Relaxed structures: LaW on amorphous SiO2

The learned potential PET-MAD made the oxide and the electrode by melting and quenching. DFT then relaxed the atoms toward forces of 0.1 eV/Å.

A periodic stack of oxide and electrode (La23O68Si34W23), relaxed in r2SCAN:
148
Lattice="10.5 0 0 0 10.5 0 0 0 26.0126" pbc="T T T"
O 4.078 2.306 0.037
Si 2.138 7.592 0.076
O 8.819 9.131 0.081
O 1.745 6.022 0.25
Si 4.906 8.904 0.262
O 8.35 3.475 0.357
Si 2.811 2.89 0.822
Si 7.704 8.251 0.847
O 6.494 1.676 0.961
O 8.39 6.802 1.212
O 1.749 8.473 1.372
Si 7.831 2.418 1.512
O 2.068 1.715 1.642
O 8.949 1.276 1.859
O 3.283 4.009 1.899
O 4.706 9.111 1.861
O 7.266 8.85 2.296
Si 8.641 6.417 2.752
O 10.498 9.686 2.778
O 7.453 3.148 2.932
Si 1.518 9.047 2.886
Si 5.827 9.219 3.01
Si 9.701 0.562 3.122
Si 1.897 1.437 3.229
O 9.55 5.092 3.201
O 2.369 10.376 3.401
Si 3.53 3.915 3.497
O 6.093 0.227 3.551
O 7.242 6.314 3.59
O 0.347 1.576 3.678
O 9.629 7.384 3.677
O 5.028 3.423 3.777
O 1.973 7.837 3.883
O 2.652 2.627 4.06
O 3.242 5.366 4.145
O 8.661 0.35 4.341
Si 6.535 3.255 4.278
O 5.348 8.371 4.285
Si 10.019 6.01 4.529
Si 7.113 0.436 4.8
Si 2.386 6.579 4.879
O 0.951 5.815 5.157
Si 7.324 5.986 5.201
O 6.801 1.967 5.264
O 6.772 4.472 5.323
O 8.886 5.898 5.688
Si 5.612 8.549 5.944
O 6.866 9.78 5.91
O 6.53 7.058 6.116
O 3.006 7.012 6.273
La 2.702 2.596 7.592
La 9.885 1.766 7.706
La 2.788 9.059 7.977
La 4.64 6.103 8.1
La 7.509 8.914 8.605
La 6.502 2.501 8.8
La 0.847 6.098 9.377
W 1.498 0.482 10.032
W 3.643 2.008 10.09
W 2.936 4.434 10.131
W 8.814 3.228 10.219
W 9.105 0.746 10.252
W 0.855 2.88 10.287
W 10.087 8.9 10.315
La 8.103 6.2 10.391
W 3.603 7.21 10.516
La 5.132 10.093 10.86
W 2.034 8.835 11.675
W 8.111 9.133 11.919
W 5.837 7.353 12.056
La 5.551 4.331 12.194
La 9.77 4.312 12.896
W 10.09 7.747 12.859
La 0.114 0.781 13.06
La 7.429 1.613 13.144
La 2.283 5.673 13.086
La 3.373 1.496 13.181
W 3.984 8.396 13.459
W 7.702 6.822 13.784
W 6.354 9.184 14.138
W 1.395 8.742 14.322
W 8.914 9.158 14.664
W 5.37 6.075 14.832
W 7.401 4.477 15.172
W 5.59 2.681 15.264
W 1.399 2.92 15.412
W 3.608 4.133 15.494
W 9.494 3.141 15.732
La 9.928 6.355 15.97
La 2.972 7.304 16.283
La 3.809 0.548 16.442
La 0.221 0.324 16.742
La 7.542 0.841 16.702
La 6.449 7.852 17.014
La 5.794 4.436 17.852
La 1.512 3.878 18.013
O 3.327 0.074 19.036
Si 4.488 9.304 19.422
O 5.808 6.577 19.676
O 7.74 0.694 19.801
O 9.722 9.207 19.822
O 4.316 4.56 20.005
O 2.835 2.459 20.065
Si 2.717 0.847 20.318
O 5.488 10.373 20.293
O 5.526 2.446 20.444
O 1.196 0.371 20.487
Si 8.435 9.927 20.586
Si 6.393 1.106 20.699
Si 4.109 3.181 20.82
Si 5.146 5.769 20.846
O 3.738 8.758 20.893
Si 0.186 9.771 21.06
O 7.398 8.854 21.203
O 3.521 0.689 21.727
O 9.423 0.049 21.754
O 6.238 4.989 21.884
O 3.913 6.132 21.921
O 0.789 8.676 22.079
O 7.036 1.253 22.191
Si 3.92 9.662 22.242
O 3.72 3.535 22.346
Si 6.791 8.631 22.71
O 5.41 9.501 22.897
Si 3.626 5.01 23.085
O 6.353 7.155 23.089
Si 6.322 5.584 23.425
O 2.796 9.489 23.425
O 8.073 8.911 23.644
Si 1.252 9.03 23.616
Si 7.463 1.771 23.669
O 8.456 3.053 23.69
O 2.179 5.15 23.801
O 4.892 5.16 24.118
O 0.057 9.98 24.214
O 6.053 2.05 24.418
O 7.548 5.251 24.44
O 8.265 0.737 24.613
Si 8.986 9.808 24.621
O 1.294 7.873 24.725
Si 8.668 4.143 24.894
O 10.18 4.781 24.886
Si 1.296 4.893 25.162
O 5.012 10.392 25.635
Si 5.413 1.462 25.786
O 1.76 3.477 25.774
O 3.699 7.957 25.763
O 6.324 8.129 26.005

A periodic stack of oxide and electrode (La23O68Si34W23), relaxed in r2SCAN:
148
Lattice="10.5 0 0 0 10.5 0 0 0 26.6043" pbc="T T T"
O 4.164 10.375 0.138
O 1.722 5.659 0.416
O 3.185 3.523 0.903
O 5.936 8.62 1.032
Si 7.359 7.879 1.125
O 8.519 8.983 1.351
Si 4.824 9.717 1.437
O 0.149 7.544 1.478
Si 1.033 6.22 1.777
O 3.617 8.878 2.132
Si 9.892 8.8 2.184
O 0.225 10.179 2.213
O 5.514 0.364 2.338
O 2.258 1.358 2.311
Si 3.024 2.811 2.372
O 0.123 5.034 2.442
O 7.295 6.792 2.358
O 2.159 6.732 2.835
Si 0.865 0.91 3.044
O 4.754 6.63 3.025
O 10.478 2.295 3.065
O 4.444 2.583 3.08
Si 3.462 7.616 3.125
O 2.129 3.736 3.367
Si 0.505 3.803 3.451
Si 6.216 7.078 3.527
Si 5.263 1.296 3.643
O 9.471 8.431 3.695
O 6.31 8.714 3.888
O 6.582 1.86 4.379
O 1.079 0.377 4.58
O 3.436 8.255 4.612
O 4.364 0.374 4.664
O 10.481 4.146 4.939
O 6.473 6.725 5.13
O 7.877 4.115 5.151
Si 9.462 8.057 5.248
O 9.38 6.459 5.399
Si 6.593 8.36 5.48
Si 3.974 9.531 5.463
Si 6.903 2.867 5.664
Si 9.209 4.862 5.701
O 0.327 8.642 5.902
O 8.104 8.706 5.951
Si 1.119 10.098 6.024
O 5.538 3.39 6.301
O 5.316 8.98 6.308
O 2.705 9.845 6.421
O 7.817 2.023 6.746
O 0.486 0.373 7.253
O 9.415 4.69 7.29
La 10.022 2.395 7.857
La 4.413 2.919 8.201
La 0.55 6.403 8.332
La 4.4 6.59 8.312
Si 7.218 1.542 8.446
La 7.914 5.286 9.741
La 8.313 9.144 9.693
La 1.371 9.785 9.664
La 4.967 10.097 9.705
La 1.83 4.444 10.669
W 4.961 4.96 10.809
W 2.83 7.38 10.977
W 5.707 7.399 11.137
La 8.231 2.117 11.24
W 0.206 7.271 11.512
La 1.475 1.44 11.922
W 6.68 9.714 12.411
W 8.178 7.356 12.511
La 4.976 2.126 12.583
W 6.719 5.138 12.718
W 4.006 9.193 12.661
W 9.455 9.771 12.766
W 3.893 6.086 12.893
W 9.443 4.862 13.039
W 1.414 8.979 13.07
W 1.347 5.883 13.326
W 9.871 2.335 13.778
W 5.874 7.501 14.036
W 7.654 0.915 14.247
W 2.995 0.304 14.391
W 10.146 7.47 14.421
W 7.651 3.464 14.696
La 2.318 3.219 14.923
W 7.98 8.9 14.982
W 5.424 10.046 14.965
W 7.974 6.049 15.171
La 4.904 4.853 15.548
La 2.871 7.745 15.621
W 5.363 1.983 15.713
La 0.075 0.34 15.951
La 10.405 4.52 16.329
La 6.218 7.703 17.33
La 7.307 0.697 17.517
La 3.357 0.32 17.587
La 9.675 7.824 17.581
La 7.166 4.228 17.784
La 3.017 3.928 18.436
O 0.7 4.502 18.757
Si 0.315 0.9 19.045
O 3.414 1.85 19.601
Si 0.003 3.85 20.048
O 0.269 2.267 20.145
O 8.835 4.105 20.057
O 0.831 10.159 20.164
O 5.706 0.521 20.298
O 6.485 5.446 20.593
Si 4.571 1.742 20.661
O 0.695 7.466 20.697
O 5.178 3.236 20.877
Si 8.011 5.034 21.112
Si 0.791 9.031 21.277
O 0.517 4.791 21.351
O 8.923 6.307 21.428
Si 0.051 6.317 21.675
Si 5.831 4.414 21.757
Si 5.466 10.385 21.822
O 4.761 8.931 21.963
O 4.334 1.056 22.145
O 2.114 9.044 22.235
O 9.932 9.131 22.208
O 7.354 4.133 22.344
O 6.794 10.491 22.732
O 4.783 4.909 22.862
Si 3.485 8.652 22.974
O 0.208 6.883 23.216
O 3.481 7.097 23.446
Si 9.77 8.206 23.546
O 8.298 7.583 23.833
O 0.423 1.353 23.866
Si 4.413 5.932 24.085
O 3.735 9.562 24.282
Si 6.888 0.096 24.359
O 5.826 6.612 24.526
O 10.181 9.258 24.734
O 8.366 0.658 24.761
O 5.583 0.949 24.841
Si 9.981 0.387 24.858
Si 7.076 7.574 24.893
O 6.627 9.126 24.986
O 2.895 1.397 25.077
Si 4.1 0.333 25.211
Si 1.351 1.868 25.159
O 3.634 5.111 25.273
O 1.486 3.46 25.496
O 0.32 1.002 26.162
Si 2.531 4.438 26.306
O 7.613 7.095 26.343

A periodic stack of oxide and electrode (La23O68Si34W23), relaxed in r2SCAN:
148
Lattice="10.5 0 0 0 10.5 0 0 0 26.8026" pbc="T T T"
Si 3.018 5.571 0.117
O 0.784 2.23 0.378
Si 1.533 9.691 0.421
O 1.484 5.656 0.66
Si 0.351 6.82 0.716
O 1.102 8.228 0.869
O 3.908 4.676 1.147
Si 4.032 3.047 1.169
O 6.385 8.654 1.368
O 1.678 0.143 1.714
O 5.445 2.489 1.731
Si 1.374 1.731 1.821
O 9.834 6.765 1.958
O 2.782 2.492 2.062
O 7.139 0.434 2.498
Si 6.892 9.321 2.76
Si 6.264 1.758 2.922
O 0.253 1.922 2.98
O 8.28 8.55 3.248
Si 9.395 7.341 3.405
O 7.189 2.881 3.664
O 5.656 9.218 3.826
O 5.207 1.254 4.022
O 8.729 6.051 4.133
O 0.249 7.647 4.298
Si 10.409 2.285 4.521
O 10.433 3.909 4.55
O 4.395 4.638 4.82
Si 4.918 10.344 4.796
O 3.267 10.418 4.936
O 8.934 1.877 5.216
Si 7.576 2.912 5.248
Si 9.45 5.049 5.175
O 1.042 1.496 5.405
O 2.366 6.324 5.594
Si 0.909 7.078 5.719
Si 2.57 1.026 5.916
O 8.214 4.273 5.874
Si 3.894 5.816 5.912
O 3.512 2.341 5.978
Si 4.629 3.487 5.976
O 6.15 2.862 6.079
O 10.351 5.895 6.214
O 4.91 6.994 6.163
O 5.544 10.22 6.257
O 0.889 8.27 6.786
O 4.127 4.603 7.152
O 2.274 0.523 7.405
La 6.187 8.395 7.359
La 10.403 0.277 7.65
Si 0.717 7.969 8.571
La 9.58 4.836 9.186
La 2.467 3.61 9.345
La 3.142 10.241 9.566
La 5.611 4.947 9.836
La 7.056 1.133 10.005
La 8.879 9.097 10.208
W 10.415 1.96 10.551
La 1.913 6.912 10.993
W 4.913 2.64 11.361
La 5.567 8.259 11.47
W 8.018 3.369 11.579
W 0.748 10.205 11.666
W 2.175 1.795 11.999
W 0.357 3.996 12.098
La 8.393 6.346 12.182
W 3.292 4.32 12.532
W 4.652 0.443 12.563
W 2.784 9.152 12.937
W 9.713 1.351 13.03
W 7.675 9.977 13.18
W 5.925 4.362 13.399
W 6.75 1.833 13.469
W 2.158 6.157 13.841
W 4.845 6.716 13.922
W 8.622 3.529 14.127
W 4.008 2.415 14.21
La 10.149 8.445 14.174
W 1.834 0.687 14.285
W 1.165 3.293 14.47
W 10.291 5.403 14.74
W 6.923 8.173 14.986
W 7.463 5.747 15.108
W 3.83 4.899 15.36
La 5.001 10.372 15.553
La 2.624 8.313 15.899
La 8.882 0.588 16.1
La 6.233 3.085 16.91
La 2.63 2.455 17.114
La 9.643 3.487 17.202
La 5.347 6.709 17.317
La 8.921 7.315 17.307
La 1.642 5.617 17.449
La 1.346 9.855 18.007
La 5.769 10.214 18.434
O 6.219 2.116 19.375
Si 9.599 1.229 19.459
O 10.191 2.879 19.806
O 0.297 0.118 20.262
O 0.504 7.915 20.533
O 0.916 5.165 20.64
O 8.415 1.239 20.66
Si 6.838 1.614 20.751
O 6.027 0.134 20.978
Si 0.054 3.783 21.081
Si 0.327 9.381 21.319
Si 1.01 6.614 21.417
O 2.511 6.993 21.928
O 9.304 4.369 21.982
O 9.397 9.329 22.032
O 0.905 2.845 22.107
O 4.287 8.978 22.14
O 6.585 2.425 22.162
O 1.625 9.417 22.331
Si 5.57 9.927 22.38
O 0.049 6.517 22.722
Si 2.871 8.401 22.686
O 6.855 9.067 22.893
Si 9.731 5.234 23.306
Si 8.409 9.373 23.287
O 5.164 0.635 23.393
Si 5.867 2.11 23.585
Si 0.966 2.922 23.727
O 8.463 0.33 23.968
O 4.9 3.331 24.006
O 2.486 2.753 24.157
O 0.268 4.325 24.166
O 8.528 5.748 24.251
O 3.03 8.138 24.276
O 8.956 8.317 24.355
O 0.23 1.746 24.526
O 6.776 1.973 24.922
Si 3.654 3.39 25.033
Si 8.7 7.023 25.26
Si 7.822 0.844 25.369
O 3.183 4.878 25.457
Si 3.678 8.354 25.747
O 5.243 8.676 25.67
Si 10.478 1.362 26.067
O 10.001 6.732 26.157
O 7.414 7.335 26.178
O 7.299 10.061 26.181
O 8.903 1.553 26.329
O 0.394 10.307 26.252
O 3.919 2.564 26.413
O 2.941 9.61 26.443
Si 6.58 8.676 26.569
O 3.553 7.07 26.716

A periodic stack of oxide and electrode (La23O68Si34W23), relaxed in r2SCAN:
148
Lattice="10.5 0 0 0 10.5 0 0 0 26.554" pbc="T T T"
Si 1.788 2.856 0.076
O 3.661 9.249 0.35
Si 7.794 4.693 0.5
O 6.492 5.64 0.472
O 0.404 3.415 0.731
Si 4.949 5.941 0.858
O 7.482 3.243 1.136
O 2.925 2.795 1.201
O 9.038 5.285 1.347
O 8.596 9.377 1.259
O 1.089 5.822 1.586
Si 10.481 4.647 1.686
O 4.823 7.31 1.708
O 4.475 4.759 1.837
Si 3.783 8.537 1.817
O 5.35 2.27 2.157
Si 4.064 3.262 2.231
O 2.336 8.009 2.285
Si 6.846 2.762 2.526
Si 9.461 9.23 2.614
Si 1.141 7.028 2.675
O 10.236 7.809 2.657
O 0.084 10.406 2.671
O 4.267 9.582 2.932
O 7.838 1.679 3.237
O 10.475 4.164 3.245
O 6.688 4.033 3.572
O 3.559 3.294 3.766
O 1.892 1.349 3.934
O 8.469 9.457 3.869
Si 0.679 0.299 4.133
O 1.364 6.251 4.119
Si 4.903 9.749 4.398
O 5.428 0.788 4.521
Si 0.608 4.853 4.568
O 6.088 8.679 4.612
Si 8.557 1.679 4.71
Si 2.567 2.54 4.789
O 8.318 7.087 4.798
O 10.045 1.186 4.902
Si 7.683 8.575 5.006
O 0.979 9.5 4.994
Si 7.072 3.957 5.142
O 8.519 3.223 5.2
O 1.544 3.732 5.304
O 3.786 9.683 5.602
O 10.029 5.294 5.688
O 7.623 0.979 5.853
Si 6.057 1.377 5.887
O 5.983 3.009 5.934
O 3.253 1.875 6.101
O 7.239 5.246 6.063
Si 8.674 6.206 6.16
O 7.888 8.986 6.53
La 1.68 8.404 6.775
Si 3.579 0.342 6.875
O 5.277 0.736 7.148
La 0.306 4.82 8.232
La 8.126 7.979 8.549
La 6.947 4.384 8.71
La 9.769 1.073 8.762
La 3.522 3.25 8.764
La 3.805 7.008 9.354
La 5.991 0.435 9.648
La 2.687 0.062 9.813
W 0.469 8.891 10.041
W 1.831 5.246 10.844
W 10.134 6.662 10.919
W 8.707 9.566 10.907
W 1.086 2.79 10.972
W 9.387 4.058 10.994
W 4.452 4.743 11.069
W 6.56 3.248 11.295
W 8.7 1.553 11.729
La 7.172 6.459 12.028
W 0.43 0.227 12.094
La 3.675 1.668 12.478
La 2.529 7.766 12.643
La 6.163 9.589 12.883
W 9.803 8.428 13.032
W 2.227 4.42 13.266
W 10.417 5.609 13.323
W 6.792 1.958 13.501
W 0.472 2.447 13.543
W 8.592 3.713 13.516
La 5.311 4.582 14.077
W 7.979 8.118 14.887
La 1.809 10.014 15.063
La 9.058 0.505 15.246
W 2.454 2.899 15.335
W 2.139 5.935 15.343
W 10.438 7.319 15.302
W 8.254 5.673 15.432
W 0.225 4.162 15.657
La 4.862 7.835 15.82
W 7.732 3.243 15.888
La 5.412 1.228 16.113
La 5.101 4.962 17.132
La 2.009 2.361 18.022
La 7.829 7.499 18.012
La 1.407 6.27 18.085
La 8.754 3.961 18.312
O 6.799 5.515 19.097
Si 3.65 4.612 19.619
O 1.309 2.238 20.242
O 2.107 4.783 20.391
Si 6.426 4.993 20.577
O 7.498 3.72 20.803
O 4.893 4.532 20.775
O 10.091 4.066 21.048
Si 1.203 3.582 21.068
O 0.197 9.923 21.493
O 9.117 1.686 21.63
O 8.793 7.804 21.591
Si 8.801 3.28 21.677
O 6.719 6.175 21.656
Si 9.881 8.756 22.333
Si 9.982 0.6 22.452
O 1.637 3.482 22.636
Si 7.638 7.119 22.556
O 8.513 3.664 23.194
O 9.069 9.928 23.18
O 0.284 7.831 23.305
O 6.822 8.321 23.26
O 0.36 1.238 23.665
O 8.37 6.259 23.699
O 2.651 5.619 23.764
Si 1.597 4.398 23.953
Si 8.977 4.847 24.182
O 0.081 4.921 24.198
O 3.479 7.992 24.485
Si 6.462 9.088 24.634
O 5.1 10.038 24.555
Si 0.56 8.141 24.888
O 1.294 9.588 24.916
Si 2.919 6.582 25.027
Si 0.656 0.553 25.13
O 2.128 3.746 25.331
O 7.586 9.89 25.409
Si 4.349 8.91 25.483
O 8.33 4.453 25.573
O 1.448 7.003 25.604
O 5.756 8.056 25.704
O 9.668 8.274 25.701
O 9.819 0.417 26.017
O 1.678 1.378 26.026
O 3.906 5.979 26.156
Si 8.91 9.608 26.255

A periodic stack of oxide and electrode (La23O68Si34W23), relaxed in r2SCAN:
148
Lattice="10.5 0 0 0 10.5 0 0 0 26.4869" pbc="T T T"
O 5.708 4.694 0.011
Si 0.761 0.584 0.101
O 10.001 6.354 0.133
Si 1.013 6.068 0.594
O 1.511 1.902 0.735
O 7.457 10.101 0.711
Si 0.613 3.251 0.932
O 5.002 8.675 1.032
O 0.99 9.835 1.113
O 1.289 4.648 1.351
Si 5.598 5.432 1.44
O 4.241 6.306 1.686
O 6.98 6.346 1.697
O 1.243 7.216 1.695
O 9.985 2.888 2.043
Si 1.425 8.718 2.208
Si 4.32 7.856 2.253
Si 7.625 10.241 2.314
O 9.177 0.207 2.505
O 2.988 8.703 2.607
O 5.963 4.53 2.798
O 6.531 0.769 3.004
Si 7.278 5.5 3.083
O 8.663 4.735 3.243
O 7.471 8.887 3.225
Si 9.486 3.387 3.484
O 0.513 9.066 3.513
O 5.147 7.755 3.631
Si 10.192 10.446 3.739
O 0.779 1.132 4.067
O 8.665 2.293 4.33
Si 6.608 8.009 4.283
O 0.286 3.729 4.44
O 7.261 6.497 4.355
Si 5.797 0.905 4.452
O 4.422 1.762 4.555
O 5.309 9.953 4.978
O 9.218 10.349 5.039
Si 0.805 2.347 5.167
O 6.839 1.486 5.625
Si 8.629 1.281 5.735
O 2.264 2.701 5.753
O 6.733 8.322 5.916
Si 3.554 1.696 5.956
O 10.149 2.042 6.307
Si 5.246 9.238 6.528
O 2.958 0.348 6.56
O 4.595 2.343 7.079
O 8.39 0.523 7.193
La 9.75 4.718 7.181
La 9.014 8.664 7.182
O 5.736 0.009 7.532
Si 6.126 1.693 7.561
La 6.045 6.319 7.76
La 2.524 6.017 8.257
La 2.23 9.629 8.485
La 9.391 1.397 9.083
La 3.003 2.695 9.283
W 10.463 6.452 9.447
W 8.007 7.213 9.845
La 7.617 4.014 9.951
La 6.282 9.729 10.037
W 0.334 3.905 10.192
W 9.628 9.057 10.481
W 1.339 7.857 11.051
W 2.255 5.216 11.177
La 5.099 6.403 11.496
W 0.537 0.506 11.562
La 3.428 9.459 11.997
La 4.942 2.223 12.307
W 8.391 0.14 12.37
W 9.072 2.572 12.419
W 1.309 2.831 12.436
La 9.782 5.697 12.439
W 7.914 7.982 12.616
W 0.168 9.105 13.279
W 3.001 4.53 13.457
W 6.099 9.441 13.5
W 1.863 6.89 13.709
W 1.872 0.82 14.084
La 7.564 4.27 14.371
W 9.834 1.181 14.502
W 7.136 1.163 14.631
La 4.902 6.932 14.821
W 4.34 0.389 14.898
W 10.097 7.281 15.018
W 8.228 9.337 15.023
W 2.359 9.025 15.188
La 0.6 3.912 15.473
La 4.557 3.136 15.935
W 0.044 9.606 16.11
La 5.624 9.745 16.995
La 8.115 6.474 17.146
La 1.931 6.69 17.303
La 1.9 1.034 17.556
La 8.735 1.476 17.703
Si 0.299 3.755 18.444
O 1.588 3.048 19.408
O 9.422 3.692 19.523
O 8.45 6.133 19.493
O 1.352 7.292 19.528
La 9.679 8.399 19.697
Si 8.751 4.867 20.478
O 2.636 1.068 20.726
Si 1.782 2.507 20.927
Si 2.184 7.271 20.912
Si 9.952 0.776 20.958
O 3.296 6.065 20.996
O 2.895 8.763 21.028
O 7.452 4.249 21.281
O 0.607 10 21.267
O 0.363 2.051 21.546
Si 2.219 10.17 21.513
O 9.789 5.286 21.659
O 2.475 3.639 21.85
O 9.156 7.842 21.764
O 4.965 4.17 22.007
O 8.788 0.526 22.113
Si 3.507 4.874 22.114
O 1.145 7.029 22.124
Si 10.066 6.709 22.416
Si 6.465 3.726 22.463
O 6.754 2.121 22.701
O 2.698 10.406 23.036
Si 8.038 1.29 23.306
O 3.252 5.616 23.549
O 6.603 4.359 23.946
O 9.08 2.361 23.966
O 9.895 6.556 24.017
O 2.208 8.126 24.273
O 7.686 0.284 24.545
Si 2.52 9.709 24.476
Si 2.928 6.716 24.694
O 1.356 0.07 25.184
O 6.291 8.8 25.249
Si 9.101 6.868 25.384
O 4.32 7.176 25.39
O 3.849 9.789 25.402
Si 7.001 4.564 25.487
O 7.758 5.986 25.482
O 8.82 8.475 25.529
Si 9.23 2.535 25.556
Si 7.635 9.585 25.647
O 1.996 6.05 25.815
Si 4.856 8.615 25.902
O 7.852 3.273 26.05
O 10.428 3.543 25.968
O 9.726 1.107 26.258

A periodic stack of oxide and electrode (La23O68Si34W23), relaxed in r2SCAN:
148
Lattice="10.5 0 0 0 10.5 0 0 0 24.8184" pbc="T T T"
Si 6.157 5.42 0.42
O 8.597 3.162 0.643
Si 3.367 6.456 0.583
O 4.948 10.134 0.612
Si 3.601 0.564 0.741
O 2.529 5.061 0.777
O 7.52 10.38 0.824
O 4.89 6.197 0.977
Si 10.354 7.665 1.015
O 2.38 10.06 1.045
O 0.217 6.088 1.063
O 8.735 7.682 1.109
O 0.473 3.413 1.535
Si 1.145 4.903 1.63
O 7.289 5.361 1.582
O 2.845 7.513 1.666
O 3.553 1.707 1.901
Si 9.49 2.826 1.97
Si 2.189 8.898 2.15
O 9.363 1.189 2.209
Si 7.949 6.72 2.157
O 0.589 8.545 2.185
Si 7.877 0.487 2.297
O 6.894 1.738 2.617
O 6.729 7.563 2.785
O 5.088 3.638 2.926
Si 3.89 2.548 3.218
O 1.401 5.138 3.211
O 8.978 3.547 3.31
O 9.067 6.416 3.272
O 2.964 9.44 3.472
O 7.623 9.904 3.502
Si 6.175 2.661 3.716
Si 6.874 8.543 4.053
O 2.68 3.066 4.15
O 4.878 1.708 4.286
Si 1.571 4.237 4.54
O 5.366 8.727 4.622
Si 3.717 8.904 4.838
O 7.026 3.254 4.918
Si 9.113 6.646 4.868
Si 8.917 3.493 5.008
O 0.28 3.436 5.072
O 7.898 7.783 5.142
O 2.883 7.545 5.157
O 0.099 7.127 5.32
O 8.787 5.174 5.498
O 2.04 5.242 5.718
Si 1.633 6.882 6.059
O 3.586 9.903 6.08
La 3.866 1.646 6.702
La 0.056 1.611 6.897
La 7.3 1.774 7.161
La 9.59 4.606 8.027
La 6.875 8.256 8.144
La 5.877 4.976 8.427
La 2.695 5.191 8.467
La 3.152 8.87 8.455
La 10.282 7.91 8.807
La 2.466 1.53 9.45
W 5.539 2.335 9.817
La 8.695 0.628 9.998
W 5.536 10.195 10.297
W 7.907 3.577 10.494
W 7.989 6.166 10.509
W 0.307 5.065 10.729
W 5.204 7.223 10.724
W 2.25 7.123 11.064
W 7.818 8.691 11.089
W 0.853 9.375 11.11
W 3.26 4.405 11.244
W 3.355 9.579 11.677
W 4.117 1.733 11.816
W 5.917 4.728 11.784
W 10.031 7.35 12.066
La 0.731 2.004 12.401
W 8.99 4.636 12.658
W 5.591 9.108 12.792
La 6.993 1.741 12.925
W 4.186 6.527 13.009
W 1.347 5.378 13.063
W 7.206 6.866 13.085
W 3.549 3.744 13.642
La 8.836 9.422 14.138
La 1.97 8.482 14.302
W 9.828 6.265 14.463
La 3.777 0.745 14.619
W 5.454 7.69 14.925
La 6.378 4.504 15.039
W 2.834 5.666 15.197
La 0.117 3.398 15.341
La 6.119 10.402 16.674
La 3.363 3.057 16.805
La 7.789 7.129 16.841
La 0.628 6.622 17.279
La 4.331 6.849 17.574
O 6.774 1.11 18.429
O 9.016 2.183 19.209
Si 6.716 8.79 19.446
O 1.358 2.263 19.463
Si 7.45 1.845 19.639
O 6.166 7.172 19.647
O 4.019 2.866 19.741
O 6.669 3.262 19.93
Si 10.323 2.345 20.109
O 1.001 6.08 20.072
Si 2.627 2.477 20.499
O 5.614 9.695 20.45
Si 5.253 3.554 20.615
O 4.974 5.149 20.644
O 10.198 3.823 20.819
O 7.829 8.965 20.768
O 7.382 1.062 21.092
Si 5.944 6.393 21.052
O 10.33 1.161 21.184
Si 0.939 4.78 21.166
O 2.227 3.819 21.335
O 2.804 7.497 21.337
O 2.923 1.217 21.445
Si 1.258 7.093 21.389
Si 6.842 10.068 21.489
O 7.334 5.795 21.635
O 0.371 8.38 21.724
O 5.142 2.987 22.139
O 5.225 7.365 22.137
O 0.938 5.833 22.413
Si 3.769 7.897 22.584
Si 2.805 0.412 22.843
Si 10.321 0.877 22.758
O 3.588 9.497 22.777
O 7.576 3.08 23
O 8.773 7.518 22.951
Si 9.925 8.601 23.048
Si 8.067 6.104 23.055
O 6.537 9.919 23.105
O 9.336 10.122 23.065
O 1.242 0.255 23.166
O 10.029 2.292 23.491
Si 6.049 2.936 23.478
O 9.123 4.948 23.532
Si 8.884 3.375 23.888
O 3.287 7.106 23.913
O 3.365 1.256 24.108
O 6.865 6.301 24.098
O 5.995 1.608 24.338
O 0.272 8.3 24.399
O 5.638 4.067 24.549
Si 6.294 0.06 24.589
